Relaxed point defects in ZrTaN3 (Pnma)

Each is one defect in a periodic cell, named by the atoms that it adds and removes. Nearby atoms may have rearranged, and its site needn't be the most stable one. Unless it was free, the lattice is the bulk crystal's, which may come from another functional.

One interstitial Ag atom (AgN48Ta16Zr16), relaxed in r2SCAN with the lattice free:
81
Lattice="5.8091 6.1973 -0.1612 -5.8093 6.1971 0.1613 17.0904 0.0001 11.9664" pbc="T T T"
Ta 4.351 5.423 0.499
Ta 4.365 8.517 0.487
Ta -1.444 8.526 0.648
N 0.78 2.317 0.703
Ta -1.435 5.423 0.676
N 0.781 5.423 0.716
N 0.78 8.529 0.703
N 0.789 11.62 0.704
N 3.157 3.871 1.111
N 3.157 6.975 1.111
N 3.174 10.07 1.174
N -2.635 6.972 1.336
Zr 6.832 3.871 2.193
Zr 6.832 6.975 2.193
N 5.079 2.341 2.44
Zr 1.062 3.879 2.383
Zr 1.062 6.967 2.383
N 5.079 8.504 2.44
N 5.088 5.423 2.45
N -0.734 5.423 2.623
N 8.07 8.507 3.194
N 2.345 5.423 3.337
N 8.035 5.423 3.289
Zr 9.761 7.041 3.264
N 2.261 8.536 3.356
Zr 3.952 10.002 3.426
Zr 4.018 3.879 3.546
Zr 4.018 6.967 3.546
N 6.261 0.791 4.415
N 6.261 10.055 4.415
N 6.124 3.82 4.465
N 6.124 7.026 4.465
Ta 7.336 2.303 5.144
Ta 7.077 5.423 5.098
Ta 7.336 8.543 5.144
Ag 11.014 5.423 5.235
Ta 7.694 11.62 5.178
N 9.433 2.326 5.263
N 9.433 8.52 5.263
N 3.859 5.423 5.366
N 9.008 5.423 5.631
N 13.537 6.895 6.477
N 7.727 10.148 6.638
N 7.505 3.695 6.78
N 7.505 7.151 6.78
Ta 9.884 0.798 6.851
Ta 9.614 3.83 6.882
Ta 9.614 7.016 6.882
Ta 9.884 10.047 6.851
N 10.916 2.356 7.497
N 10.847 5.423 7.485
N 10.916 8.49 7.497
N 10.993 11.62 7.453
Zr 13.11 5.423 8.319
Zr 13.079 2.317 8.387
Zr 13.079 8.528 8.388
N 14.844 3.878 8.543
N 14.844 6.968 8.543
Zr 7.275 5.423 8.578
N 8.977 3.88 8.786
N 8.977 6.966 8.786
N 17.814 6.975 9.335
N 12.016 3.894 9.463
N 12.016 6.951 9.463
N 12.005 10.068 9.496
Zr 16.056 5.423 9.585
Zr 16.054 8.526 9.573
Zr 10.26 5.423 9.729
Zr 10.245 8.517 9.734
N 19.735 5.423 10.665
N 13.94 2.335 10.822
N 13.951 5.423 10.824
N 13.94 8.511 10.822
N 16.315 0.774 11.221
N 16.303 3.877 11.237
N 16.303 6.969 11.237
N 16.314 10.072 11.221
Ta 18.544 3.873 11.284
Ta 18.544 6.973 11.284
Ta 12.739 3.876 11.408
Ta 12.739 6.97 11.408

One N vacancy (N71Ta24Zr24), relaxed in r2SCAN:
119
Lattice="5.7356 -9.2843 0 0 18.5685 0 0 0 12.0896" pbc="T T T"
Ta 4.277 -3.87 0.577
Ta 4.26 -0.772 0.605
Ta 4.26 2.319 0.605
Ta 4.277 5.418 0.577
Ta 4.27 8.511 0.608
Ta 4.27 11.605 0.608
N 0.745 -0.776 0.729
N 0.745 2.323 0.729
N 0.743 5.423 0.736
N 0.743 14.693 0.736
N 0.721 8.519 0.761
N 0.721 11.597 0.761
N 3.034 -2.323 1.202
N 3.015 0.774 1.172
N 3.034 3.871 1.202
N 3.048 6.972 1.22
N 3.05 10.058 1.217
N 3.048 13.144 1.22
Zr 0.92 0.774 2.406
Zr 0.901 3.876 2.415
Zr 0.884 6.973 2.441
Zr 0.849 10.058 2.449
Zr 0.884 13.143 2.441
Zr 0.901 16.24 2.415
N 4.939 -6.978 2.593
N 4.917 -3.862 2.576
N 4.887 -0.755 2.626
N 4.887 2.303 2.626
N 4.917 5.409 2.576
N 4.939 8.525 2.593
N 2.063 -0.791 3.442
N 2.063 2.338 3.442
N 2.059 5.428 3.454
N 2.053 8.521 3.46
N 2.053 11.595 3.46
N 2.059 14.688 3.454
Zr 3.764 -5.419 3.583
Zr 3.763 -2.344 3.582
Zr 3.763 3.891 3.582
Zr 3.764 6.967 3.583
Zr 3.745 10.058 3.57
Zr 3.699 0.774 3.699
N 0.176 3.92 4.772
N 0.144 6.99 4.831
N 0.144 13.126 4.831
N 0.176 16.196 4.772
N 0.166 10.058 4.857
N 0.291 0.774 4.961
N 3.623 -3.883 5.3
N 3.623 5.431 5.3
N 3.663 8.523 5.291
N 3.663 11.593 5.291
Ta 1.29 -0.918 5.411
Ta 1.29 2.466 5.411
Ta 1.456 8.508 5.439
Ta 1.456 11.608 5.439
N 3.466 -0.655 5.494
N 3.466 2.203 5.494
Ta 1.429 5.486 5.45
Ta 1.429 14.63 5.45
Ta 4.352 -5.407 6.645
Ta 4.289 -2.326 6.639
Ta 4.637 0.774 6.643
Ta 4.289 3.873 6.639
Ta 4.352 6.954 6.645
Ta 4.347 10.058 6.619
N 2.101 -2.373 6.794
N 2.101 3.92 6.794
N 2.149 6.982 6.778
N 2.155 10.058 6.775
N 2.149 13.134 6.778
N 5.696 -6.98 7.223
N 5.563 -3.863 7.247
N 5.563 5.41 7.247
N 5.696 8.527 7.223
N 5.625 -0.824 7.277
N 5.625 2.371 7.277
N 3.536 0.774 8.4
Zr 1.955 -0.873 8.549
Zr 1.955 2.42 8.549
Zr 1.983 5.464 8.487
Zr 1.993 8.522 8.487
Zr 1.993 11.594 8.487
Zr 1.983 14.652 8.487
N 3.708 -5.438 8.618
N 3.685 -2.327 8.627
N 3.685 3.874 8.627
N 3.708 6.986 8.618
N 3.719 10.058 8.616
N 0.827 0.774 9.45
N 0.819 3.907 9.508
N 0.808 6.98 9.494
N 0.797 10.058 9.482
N 0.808 13.136 9.494
N 0.819 16.209 9.508
Zr 4.852 -3.864 9.645
Zr 4.833 -0.78 9.643
Zr 4.833 2.327 9.643
Zr 4.852 5.412 9.645
Zr 4.848 -6.971 9.665
Zr 4.848 8.518 9.665
N 2.692 -0.784 10.831
N 2.692 2.331 10.831
N 2.703 -3.886 10.867
N 2.703 5.433 10.867
N 2.687 8.523 10.87
N 2.687 11.593 10.87
N 4.997 -5.421 11.34
N 4.994 -2.311 11.336
N 4.968 0.774 11.316
N 4.994 3.858 11.336
N 4.997 6.968 11.34
N 5.008 10.058 11.329
Ta 1.463 -2.334 11.498
Ta 1.47 0.774 11.472
Ta 1.463 3.881 11.498
Ta 1.463 6.974 11.485
Ta 1.441 10.058 11.483
Ta 1.463 13.142 11.485
